Relaxed structures from a DFT study of Cl substituting for Si at the coincidence interface of C54 TiSi2(001) with Ti-terminated TiN(111)

They can include metastable forms and reference structures, such as a clean host or a free molecule. Learned potentials proposed many of the starting structures, and made any amorphous part.

A periodic cell (ClN57Si83Ti118), relaxed in r2SCAN with the first 59 atoms held:
259
Lattice="11.873 4.1324 0 2.3153 12.3972 0 -0.4881 -0.3071 22.7451" pbc="T T T"
N 1.489 0.721 18.71
N 5.993 2.881 18.668
N 3.136 3.07 18.7
N 7.623 5.269 18.695
N 4.684 5.479 18.718
N 9.222 7.666 18.739
N 3.45 8.088 18.72
N 10.833 10.036 18.676
N 7.937 10.29 18.726
N 2.166 10.709 18.737
N 12.441 12.46 18.709
N 9.554 12.662 18.678
N 6.671 12.865 18.701
N 11.152 15.067 18.676
N 10.489 5.062 18.759
N 1.853 5.725 18.753
N 12.097 7.457 18.769
N 6.315 7.886 18.763
N 5.061 10.464 18.775
Ti 6.109 4.567 19.762
Ti 10.93 11.698 19.77
Ti 0.026 -0.016 19.913
Ti 4.564 2.109 19.883
Ti 1.655 2.391 19.912
Ti 8.968 4.285 19.94
Ti 7.717 6.919 19.888
Ti 4.81 7.104 19.927
Ti 12.232 9.164 19.925
Ti 9.324 9.356 19.869
Ti 3.497 9.743 19.923
Ti 8.077 11.992 19.931
Ti 5.141 12.143 19.874
Ti 12.467 14.15 19.894
Ti 9.672 14.332 19.906
Ti 3.227 4.673 19.955
Ti 10.572 6.721 20.025
Ti 1.941 7.447 19.95
Ti 6.492 9.552 20.028
Si 1.203 1.204 22.134
Si 3.486 2.709 22.093
Si 8.522 5.519 22.101
Si 6.182 6.657 22.086
Si 1.659 9.376 22.079
Si 10.833 9.557 22.088
Si 8.543 10.79 22.101
Si 3.856 11.013 22.117
Si 8.488 13.602 22.071
Si 10.798 15.091 22.109
Si 3.765 5.577 22.229
Si 1.316 6.602 22.236
Ti 6.071 3.892 22.257
Ti 1.279 3.96 22.319
Ti 10.782 3.991 22.339
Ti 3.899 8.213 22.34
Ti 8.494 8.15 22.325
Ti 6.212 12.269 22.303
Ti 10.915 12.4 22.256
Si 10.831 6.714 22.496
Si 6.184 9.599 22.482
Ti 5.414 2.257 1.522
Ti 12.551 14.651 1.531
Si 3.073 3.664 1.629
Si 7.853 3.656 1.594
Si 5.36 4.999 1.604
Ti 7.795 6.38 1.618
Si 3.028 9.101 1.636
Ti 10.174 10.514 1.6
Si 3.058 11.89 1.623
Si 7.834 11.867 1.65
Si 12.601 11.913 1.594
Si 5.343 13.268 1.593
Si 10.107 13.27 1.569
Ti 0.703 2.222 1.717
Si 10.121 5.026 1.687
Ti 3.04 6.38 1.683
Si 5.473 7.764 1.705
Si 10.166 7.769 1.722
Si 7.797 9.113 1.713
Si 12.491 9.114 1.674
Ti 5.386 10.537 1.7
Si 5.465 3.63 3.742
Si 10.177 11.939 3.715
Si 7.702 13.28 3.724
Si 12.47 13.281 3.73
Ti 10.125 14.652 3.749
Si 0.642 0.819 3.813
Ti 3.041 2.252 3.759
Si 0.709 3.645 3.794
Si 10.226 3.634 3.772
Si 3.017 4.985 3.789
Si 7.75 4.97 3.782
Ti 5.418 6.356 3.797
Ti 10.169 6.371 3.833
Si 3.069 7.771 3.791
Si 7.824 7.752 3.81
Si 5.378 9.122 3.801
Si 10.134 9.15 3.784
Ti 3.013 10.516 3.779
Ti 7.784 10.527 3.799
Ti 12.541 10.537 3.752
Si 5.422 11.94 3.796
Si 11.326 11.309 5.805
Ti 8.948 12.606 5.848
Si 4.299 1.614 5.872
Si 1.828 2.899 5.92
Si 6.578 2.945 5.915
Ti 4.231 4.324 5.92
Ti 8.989 4.313 5.938
Si 1.861 5.696 5.893
Si 6.65 5.684 5.946
Si 11.42 5.671 5.947
Si 4.185 7.059 5.904
Ti 6.586 8.426 5.918
Ti 11.34 8.433 5.877
Ti 1.835 8.486 5.889
Si 8.988 9.813 5.906
Si 4.233 9.851 5.903
Si 6.537 11.194 5.889
Ti 4.204 12.587 5.945
Si 11.372 14.006 5.905
Si 8.919 7.028 5.955
Si 13.652 15.332 5.952
Si 11.169 9.973 7.776
Si 1.782 7.087 7.941
Ti 1.812 4.288 8.045
Si 11.205 7.006 7.973
Ti 4.213 8.458 8.014
Si 6.619 9.842 8.003
Si 8.898 11.216 7.971
Ti 6.556 12.612 7.976
Si 9.021 13.952 7.993
Si 1.897 1.557 8.143
Si 4.191 2.941 8.061
Si 4.183 5.732 8.079
Si 8.997 5.693 8.122
Si 6.502 7.05 8.071
Ti 8.95 8.453 8.095
Si 1.905 9.836 8.093
Si 4.173 11.175 8.07
Ti 11.33 12.582 8.073
Si 11.273 15.303 8.098
Ti 6.567 4.317 8.166
Ti 11.384 4.314 8.162
Si 7.78 11.924 9.95
Cl 12.402 9.103 10.039
Ti 5.551 2.244 10.089
Ti 0.519 2.458 10.114
Ti 2.694 6.214 10.09
Ti 10.221 10.45 10.087
Ti 5.482 10.563 10.123
Ti 7.603 6.164 10.168
Si 5.527 7.945 10.197
Ti 12.618 14.846 10.178
Si 7.862 3.514 10.327
Si 3.05 8.868 10.255
Si 5.601 13.272 10.318
Si 3.08 3.4 10.356
Si 10.169 5.104 10.362
Si 5.028 5.216 10.38
Si 9.747 7.748 10.409
Si 7.799 9.25 10.36
Si 3.307 11.878 10.351
Si 12.453 12.203 10.426
Si 10.045 13.073 10.359
Ti 12.227 9.111 12.428
Ti 8.099 11.936 12.408
Ti 4.451 2.14 12.53
Ti 8.994 4.32 12.524
Ti 6.196 4.515 12.524
Ti 3.292 4.777 12.522
Ti 10.6 6.687 12.515
Ti 4.852 7.087 12.469
Ti 1.984 7.421 12.525
Ti 6.427 9.505 12.536
Ti 3.561 9.854 12.502
Ti 5.141 12.131 12.542
Ti 9.692 14.369 12.507
Ti -0.088 0.025 12.555
Ti 1.65 2.365 12.557
Ti 7.759 6.978 12.629
Ti 9.348 9.315 12.582
Ti 10.953 11.732 12.562
Ti 12.554 14.083 12.662
N 2.989 1.407 13.737
N 0.123 1.662 13.738
N 4.63 3.817 13.698
N 1.74 4.051 13.679
N 9.115 6.001 13.745
N 6.234 6.208 13.712
N 3.347 6.439 13.713
N 10.749 8.382 13.708
N 4.936 8.803 13.687
N 2.104 9.051 13.726
N 12.355 10.768 13.69
N 9.443 10.998 13.707
N 6.571 11.204 13.678
N 3.654 11.459 13.743
N 11.043 13.39 13.741
N 8.178 13.597 13.686
N 7.51 3.599 13.752
N 7.836 8.624 13.755
N 12.671 15.778 13.765
Ti 5.984 2.878 14.917
Ti 3.112 3.092 14.941
Ti 7.608 5.273 14.947
Ti 4.737 5.49 14.928
Ti 1.846 5.7 14.915
Ti 12.107 7.454 14.932
Ti 3.458 8.103 14.939
Ti 10.85 10.057 14.922
Ti 7.941 10.274 14.936
Ti 5.064 10.48 14.935
Ti 9.561 12.661 14.92
Ti 6.678 12.864 14.914
Ti 1.49 0.701 14.955
Ti 10.481 5.06 14.964
Ti 9.226 7.679 14.974
Ti 6.332 7.884 14.958
Ti 2.197 10.706 14.968
Ti 12.459 12.443 14.956
Ti 11.175 15.056 14.966
N -0.009 -0.012 16.24
N 4.487 2.144 16.198
N 1.608 2.379 16.224
N 8.991 4.339 16.227
N 6.1 4.547 16.201
N 3.221 4.766 16.206
N 10.613 6.723 16.233
N 7.726 6.944 16.23
N 4.834 7.157 16.22
N 1.963 7.371 16.216
N 12.223 9.115 16.212
N 9.334 9.329 16.219
N 6.446 9.542 16.23
N 3.575 9.762 16.232
N 10.943 11.718 16.204
N 8.054 11.937 16.207
N 5.187 12.149 16.218
N 12.567 14.117 16.23
N 9.673 14.325 16.205
Ti 2.985 1.427 17.49
Ti 0.115 1.66 17.528
Ti 7.49 3.608 17.466
Ti 4.593 3.825 17.47
Ti 1.726 4.047 17.513
Ti 9.105 5.998 17.52
Ti 6.209 6.219 17.482
Ti 3.341 6.424 17.503
Ti 10.728 8.386 17.507
Ti 7.818 8.602 17.526
Ti 4.953 8.829 17.532
Ti 2.059 9.041 17.501
Ti 12.337 10.777 17.475
Ti 9.44 10.982 17.464
Ti 6.562 11.204 17.512
Ti 3.684 11.434 17.5
Ti 11.061 13.392 17.475
Ti 8.185 13.603 17.472
Ti 12.685 15.79 17.519

A periodic cell (ClN57Si83Ti118), relaxed in r2SCAN with the first 59 atoms held:
259
Lattice="11.873 4.1324 0 2.3153 12.3972 0 -0.4881 -0.3071 22.7451" pbc="T T T"
N 1.489 0.721 18.71
N 5.993 2.881 18.668
N 3.136 3.07 18.7
N 7.623 5.269 18.695
N 4.684 5.479 18.718
N 9.222 7.666 18.739
N 3.45 8.088 18.72
N 10.833 10.036 18.676
N 7.937 10.29 18.726
N 2.166 10.709 18.737
N 12.441 12.46 18.709
N 9.554 12.662 18.678
N 6.671 12.865 18.701
N 11.152 15.067 18.676
N 10.489 5.062 18.759
N 1.853 5.725 18.753
N 12.097 7.457 18.769
N 6.315 7.886 18.763
N 5.061 10.464 18.775
Ti 6.109 4.567 19.762
Ti 10.93 11.698 19.77
Ti 0.026 -0.016 19.913
Ti 4.564 2.109 19.883
Ti 1.655 2.391 19.912
Ti 8.968 4.285 19.94
Ti 7.717 6.919 19.888
Ti 4.81 7.104 19.927
Ti 12.232 9.164 19.925
Ti 9.324 9.356 19.869
Ti 3.497 9.743 19.923
Ti 8.077 11.992 19.931
Ti 5.141 12.143 19.874
Ti 12.467 14.15 19.894
Ti 9.672 14.332 19.906
Ti 3.227 4.673 19.955
Ti 10.572 6.721 20.025
Ti 1.941 7.447 19.95
Ti 6.492 9.552 20.028
Si 1.203 1.204 22.134
Si 3.486 2.709 22.093
Si 8.522 5.519 22.101
Si 6.182 6.657 22.086
Si 1.659 9.376 22.079
Si 10.833 9.557 22.088
Si 8.543 10.79 22.101
Si 3.856 11.013 22.117
Si 8.488 13.602 22.071
Si 10.798 15.091 22.109
Si 3.765 5.577 22.229
Si 1.316 6.602 22.236
Ti 6.071 3.892 22.257
Ti 1.279 3.96 22.319
Ti 10.782 3.991 22.339
Ti 3.899 8.213 22.34
Ti 8.494 8.15 22.325
Ti 6.212 12.269 22.303
Ti 10.915 12.4 22.256
Si 10.831 6.714 22.496
Si 6.184 9.599 22.482
Ti 5.422 2.255 1.523
Ti 12.558 14.648 1.532
Si 3.079 3.665 1.628
Si 7.863 3.653 1.589
Si 5.369 5 1.603
Ti 7.804 6.377 1.617
Si 3.035 9.104 1.637
Ti 10.184 10.516 1.6
Si 3.066 11.892 1.623
Si 7.848 11.871 1.643
Si 12.611 11.912 1.596
Si 5.35 13.268 1.597
Si 10.116 13.26 1.579
Ti 0.71 2.222 1.717
Si 10.131 5.022 1.691
Ti 3.051 6.382 1.681
Si 5.482 7.766 1.701
Si 10.171 7.763 1.716
Si 7.807 9.113 1.71
Si 12.506 9.12 1.682
Ti 5.395 10.54 1.702
Si 5.492 3.634 3.732
Si 10.222 11.928 3.735
Si 7.73 13.274 3.727
Si 12.493 13.275 3.737
Si 0.667 0.828 3.823
Ti 3.078 2.251 3.76
Si 0.733 3.642 3.793
Si 10.252 3.629 3.768
Si 3.042 4.986 3.787
Si 7.778 4.966 3.783
Ti 5.447 6.354 3.791
Ti 10.197 6.371 3.832
Si 7.846 7.745 3.8
Si 3.092 7.772 3.787
Si 5.403 9.123 3.801
Si 10.18 9.145 3.768
Ti 3.042 10.515 3.784
Ti 7.802 10.528 3.782
Ti 12.561 10.538 3.769
Si 5.448 11.941 3.798
Ti 10.152 14.651 3.75
Si 8.998 9.73 5.831
Ti 8.981 12.602 5.844
Si 4.323 1.601 5.899
Si 1.853 2.894 5.894
Si 6.604 2.954 5.907
Ti 4.263 4.308 5.912
Ti 9.031 4.316 5.935
Si 1.908 5.708 5.881
Si 6.683 5.689 5.946
Si 4.22 7.054 5.895
Ti 6.616 8.42 5.912
Ti 11.374 8.433 5.889
Ti 1.862 8.477 5.888
Si 4.268 9.847 5.905
Si 6.584 11.202 5.905
Si 11.334 11.212 5.884
Ti 4.234 12.574 5.947
Si 11.404 14.003 5.902
Si 13.685 15.339 5.947
Si 11.445 5.685 5.959
Si 8.954 7.027 5.951
Si 9.14 11.08 7.783
Ti 1.904 4.3 7.99
Si 1.83 7.074 7.98
Si 11.315 7.089 8.034
Ti 4.254 8.442 8.005
Si 6.681 9.823 7.966
Si 11.429 9.832 7.995
Ti 6.643 12.609 8.041
Si 9.111 14.02 7.952
Si 1.946 1.577 8.074
Si 4.25 2.95 8.111
Si 4.269 5.719 8.052
Si 9.069 5.712 8.105
Si 6.564 7.049 8.092
Ti 8.997 8.457 8.085
Si 1.952 9.832 8.063
Si 4.26 11.166 8.082
Ti 11.371 12.586 8.068
Si 11.327 15.327 8.104
Ti 6.629 4.319 8.152
Ti 11.445 4.31 8.171
Si 12.546 9.078 9.98
Cl 7.884 11.926 10.045
Ti 5.593 2.074 10.092
Ti 0.599 2.274 10.117
Ti 2.931 6.34 10.095
Ti 10.116 10.57 10.091
Ti 5.679 10.655 10.108
Ti 7.751 6.195 10.172
Si 5.474 7.964 10.217
Si 3.032 8.962 10.195
Ti 12.704 14.82 10.162
Si 3.056 1.07 10.335
Si 7.851 3.531 10.327
Si 2.944 3.588 10.317
Si 10.214 7.915 10.335
Si 12.531 11.938 10.343
Si 10.185 5.087 10.361
Si 5.167 5.194 10.37
Si 7.855 8.877 10.411
Si 3.37 11.741 10.357
Si 10.478 13.289 10.361
Ti 12.161 9.109 12.414
Ti 8.049 11.943 12.445
Ti -0.089 0.018 12.54
Ti 4.45 2.162 12.536
Ti 8.988 4.334 12.523
Ti 6.193 4.512 12.546
Ti 3.288 4.799 12.524
Ti 10.591 6.674 12.51
Ti 4.844 7.09 12.5
Ti 1.98 7.424 12.52
Ti 6.43 9.502 12.531
Ti 3.56 9.859 12.478
Ti 5.133 12.144 12.536
Ti 9.678 14.362 12.505
Ti 1.657 2.386 12.552
Ti 7.729 6.979 12.648
Ti 9.333 9.32 12.574
Ti 10.937 11.735 12.557
Ti 12.527 14.08 12.642
N 2.984 1.416 13.74
N 0.119 1.664 13.726
N 4.624 3.826 13.702
N 1.728 4.066 13.665
N 9.104 6.004 13.747
N 6.223 6.206 13.725
N 3.338 6.447 13.722
N 10.721 8.375 13.715
N 4.932 8.81 13.691
N 2.094 9.057 13.712
N 12.343 10.775 13.676
N 9.425 11.005 13.713
N 6.56 11.208 13.692
N 3.65 11.46 13.741
N 11.031 13.389 13.748
N 8.164 13.597 13.697
N 12.666 15.775 13.75
N 7.511 3.595 13.759
N 7.83 8.627 13.77
Ti 1.483 0.711 14.949
Ti 5.976 2.877 14.923
Ti 3.106 3.101 14.942
Ti 4.73 5.489 14.938
Ti 1.836 5.705 14.91
Ti 12.102 7.457 14.925
Ti 3.449 8.108 14.935
Ti 10.844 10.059 14.917
Ti 7.936 10.276 14.942
Ti 5.061 10.483 14.929
Ti 12.45 12.442 14.948
Ti 9.554 12.663 14.923
Ti 6.67 12.873 14.923
Ti 10.477 5.059 14.959
Ti 7.602 5.275 14.957
Ti 9.222 7.678 14.974
Ti 6.324 7.886 14.966
Ti 2.19 10.706 14.956
Ti 11.173 15.056 14.963
N -0.012 -0.012 16.235
N 4.481 2.148 16.201
N 1.602 2.381 16.223
N 8.991 4.338 16.226
N 6.096 4.546 16.207
N 3.212 4.769 16.209
N 10.61 6.723 16.23
N 7.721 6.944 16.234
N 4.827 7.16 16.224
N 1.957 7.375 16.214
N 12.217 9.117 16.207
N 9.33 9.329 16.221
N 6.441 9.545 16.233
N 3.572 9.765 16.228
N 10.94 11.718 16.203
N 8.049 11.939 16.211
N 5.179 12.151 16.217
N 12.565 14.119 16.226
N 9.671 14.326 16.207
Ti 2.982 1.428 17.489
Ti 0.113 1.661 17.527
Ti 7.49 3.608 17.466
Ti 4.59 3.826 17.471
Ti 1.722 4.047 17.512
Ti 9.105 5.998 17.521
Ti 6.206 6.22 17.487
Ti 3.338 6.425 17.504
Ti 10.725 8.386 17.507
Ti 7.816 8.601 17.528
Ti 4.95 8.829 17.532
Ti 2.057 9.042 17.499
Ti 12.335 10.778 17.475
Ti 9.438 10.983 17.465
Ti 6.559 11.204 17.514
Ti 3.681 11.436 17.498
Ti 11.061 13.393 17.474
Ti 8.183 13.604 17.475
Ti 12.685 15.79 17.518

A periodic cell (ClN57Si83Ti118), relaxed in r2SCAN with the first 59 atoms held:
259
Lattice="11.873 4.1324 0 2.3153 12.3972 0 -0.4881 -0.3071 22.7451" pbc="T T T"
N 1.489 0.721 18.71
N 5.993 2.881 18.668
N 3.136 3.07 18.7
N 7.623 5.269 18.695
N 4.684 5.479 18.718
N 9.222 7.666 18.739
N 3.45 8.088 18.72
N 10.833 10.036 18.676
N 7.937 10.29 18.726
N 2.166 10.709 18.737
N 12.441 12.46 18.709
N 9.554 12.662 18.678
N 6.671 12.865 18.701
N 11.152 15.067 18.676
N 10.489 5.062 18.759
N 1.853 5.725 18.753
N 12.097 7.457 18.769
N 6.315 7.886 18.763
N 5.061 10.464 18.775
Ti 6.109 4.567 19.762
Ti 10.93 11.698 19.77
Ti 0.026 -0.016 19.913
Ti 4.564 2.109 19.883
Ti 1.655 2.391 19.912
Ti 8.968 4.285 19.94
Ti 7.717 6.919 19.888
Ti 4.81 7.104 19.927
Ti 12.232 9.164 19.925
Ti 9.324 9.356 19.869
Ti 3.497 9.743 19.923
Ti 8.077 11.992 19.931
Ti 5.141 12.143 19.874
Ti 12.467 14.15 19.894
Ti 9.672 14.332 19.906
Ti 3.227 4.673 19.955
Ti 10.572 6.721 20.025
Ti 1.941 7.447 19.95
Ti 6.492 9.552 20.028
Si 1.203 1.204 22.134
Si 3.486 2.709 22.093
Si 8.522 5.519 22.101
Si 6.182 6.657 22.086
Si 1.659 9.376 22.079
Si 10.833 9.557 22.088
Si 8.543 10.79 22.101
Si 3.856 11.013 22.117
Si 8.488 13.602 22.071
Si 10.798 15.091 22.109
Si 3.765 5.577 22.229
Si 1.316 6.602 22.236
Ti 6.071 3.892 22.257
Ti 1.279 3.96 22.319
Ti 10.782 3.991 22.339
Ti 3.899 8.213 22.34
Ti 8.494 8.15 22.325
Ti 6.212 12.269 22.303
Ti 10.915 12.4 22.256
Si 10.831 6.714 22.496
Si 6.184 9.599 22.482
Ti 5.462 2.321 1.524
Ti 12.596 14.71 1.525
Si 3.125 3.734 1.624
Si 7.899 3.721 1.584
Si 5.408 5.063 1.611
Ti 7.845 6.449 1.618
Si 3.074 9.166 1.628
Ti 10.224 10.587 1.594
Si 7.885 11.938 1.646
Si 3.105 11.96 1.606
Si 12.65 11.97 1.589
Si 5.391 13.337 1.598
Si 10.152 13.327 1.582
Ti 0.753 2.3 1.708
Si 10.171 5.11 1.669
Ti 3.095 6.444 1.681
Si 5.525 7.832 1.698
Si 10.216 7.851 1.711
Si 7.847 9.19 1.716
Si 12.542 9.196 1.682
Ti 5.434 10.606 1.701
Si 5.553 3.714 3.742
Si 10.284 3.72 3.726
Si 10.289 12.016 3.732
Si 7.798 13.358 3.724
Si 12.56 13.364 3.725
Ti 10.21 14.734 3.747
Si 0.732 0.914 3.786
Ti 3.128 2.338 3.76
Si 0.798 3.735 3.782
Si 3.108 5.064 3.801
Si 7.83 5.055 3.781
Ti 5.51 6.438 3.8
Ti 10.25 6.46 3.811
Si 7.908 7.837 3.812
Si 3.172 7.852 3.77
Si 5.478 9.202 3.804
Si 10.221 9.234 3.766
Ti 3.117 10.596 3.751
Ti 7.87 10.608 3.801
Ti 12.633 10.621 3.774
Si 5.522 12.019 3.792
Ti 1.954 8.588 5.843
Ti 9.072 12.718 5.846
Si 13.799 15.566 5.82
Si 4.418 1.739 5.862
Si 1.944 3.067 5.927
Si 6.695 3.062 5.922
Ti 9.115 4.443 5.915
Ti 4.356 4.457 5.938
Si 2.013 5.835 5.908
Si 6.782 5.806 5.944
Si 11.536 5.835 5.9
Si 4.305 7.204 5.909
Ti 6.706 8.55 5.936
Ti 11.466 8.596 5.852
Si 9.116 9.916 5.885
Si 4.351 9.991 5.897
Si 6.668 11.319 5.912
Si 11.419 11.332 5.888
Ti 4.324 12.754 5.912
Si 11.481 14.11 5.893
Si 9.047 7.16 5.956
Si 1.867 10.109 7.775
Si 11.403 7.196 7.899
Si 9.201 11.283 7.915
Si 1.931 7.21 7.992
Ti 4.413 8.642 8.036
Si 6.819 9.97 8.043
Si 11.577 9.994 7.967
Si 4.339 11.428 8.001
Ti 6.725 12.762 7.98
Si 9.195 14.062 7.995
Si 2.005 1.759 8.122
Si 4.338 3.093 8.087
Ti 1.977 4.472 8.086
Ti 11.527 4.478 8.099
Si 9.175 5.825 8.095
Si 4.394 5.908 8.075
Si 6.726 7.17 8.094
Ti 9.151 8.58 8.12
Ti 11.524 12.722 8.071
Si 11.412 15.446 8.105
Ti 6.742 4.417 8.166
Si 8.101 11.998 9.848
Ti 5.688 2.353 10.093
Ti 0.527 2.884 10.109
Ti 3.299 7.029 10.103
Cl 3.335 9.508 10.091
Ti 10.39 10.493 10.125
Ti 5.55 10.684 10.084
Ti 12.992 14.934 10.101
Ti 7.824 6.171 10.156
Si 3.122 3.315 10.327
Si 8.023 3.528 10.328
Si 5.879 7.974 10.33
Si 3.563 12.646 10.339
Si 5.111 5.205 10.364
Si 10.339 5.176 10.36
Si 1.392 5.39 10.433
Si 7.933 9.536 10.419
Si 12.573 12.185 10.408
Si 10.327 13.209 10.366
Si 9.826 7.898 10.479
Si 6.08 13.159 10.473
Ti 8.03 11.912 12.364
Ti -0.062 -0.029 12.529
Ti 4.445 2.148 12.54
Ti 1.614 2.33 12.506
Ti 9.024 4.317 12.511
Ti 6.19 4.495 12.536
Ti 3.225 4.77 12.484
Ti 10.567 6.67 12.54
Ti 4.854 7.056 12.501
Ti 1.907 7.27 12.531
Ti 3.548 9.71 12.452
Ti 9.67 14.353 12.526
Ti 7.724 6.973 12.619
Ti 12.116 9.038 12.572
Ti 9.315 9.322 12.64
Ti 6.422 9.501 12.55
Ti 10.915 11.711 12.58
Ti 5.128 12.113 12.561
Ti 12.519 14.03 12.592
N 2.97 1.397 13.727
N 0.103 1.619 13.721
N 7.513 3.587 13.745
N 4.603 3.817 13.683
N 1.711 4.011 13.689
N 6.22 6.182 13.722
N 3.327 6.403 13.722
N 4.919 8.773 13.699
N 2.064 8.988 13.692
N 12.303 10.733 13.723
N 9.407 11 13.728
N 6.549 11.19 13.698
N 3.641 11.38 13.704
N 8.16 13.583 13.685
N 12.668 15.738 13.732
N 9.092 5.985 13.752
N 10.678 8.338 13.772
N 7.811 8.607 13.774
N 11.024 13.371 13.751
Ti 1.474 0.675 14.944
Ti 5.97 2.874 14.921
Ti 3.09 3.081 14.937
Ti 7.595 5.255 14.949
Ti 4.715 5.46 14.93
Ti 1.82 5.668 14.948
Ti 3.434 8.068 14.924
Ti 5.036 10.459 14.931
Ti 2.18 10.68 14.936
Ti 9.539 12.65 14.923
Ti 6.67 12.856 14.916
Ti 10.469 5.029 14.958
Ti 12.087 7.416 14.953
Ti 9.207 7.66 14.995
Ti 6.314 7.86 14.97
Ti 10.827 10.034 14.963
Ti 7.918 10.264 14.955
Ti 12.43 12.414 14.951
Ti 11.168 15.04 14.954
N -0.016 -0.035 16.227
N 4.476 2.136 16.194
N 1.6 2.356 16.22
N 8.987 4.323 16.224
N 6.093 4.537 16.204
N 3.21 4.748 16.211
N 10.599 6.702 16.241
N 7.708 6.928 16.241
N 4.817 7.144 16.222
N 1.947 7.356 16.217
N 12.207 9.094 16.228
N 9.312 9.315 16.24
N 6.43 9.532 16.234
N 3.561 9.743 16.22
N 10.93 11.712 16.214
N 8.041 11.932 16.214
N 5.176 12.135 16.21
N 12.559 14.103 16.216
N 9.665 14.32 16.201
Ti 2.979 1.42 17.486
Ti 0.111 1.649 17.526
Ti 7.489 3.604 17.464
Ti 4.589 3.82 17.469
Ti 1.721 4.037 17.516
Ti 9.101 5.989 17.519
Ti 6.201 6.212 17.485
Ti 3.336 6.417 17.504
Ti 10.721 8.378 17.519
Ti 7.81 8.595 17.533
Ti 4.946 8.825 17.53
Ti 2.056 9.035 17.492
Ti 12.332 10.773 17.486
Ti 9.432 10.979 17.468
Ti 6.554 11.2 17.512
Ti 3.677 11.425 17.493
Ti 11.057 13.39 17.474
Ti 8.18 13.601 17.474
Ti 12.683 15.782 17.514
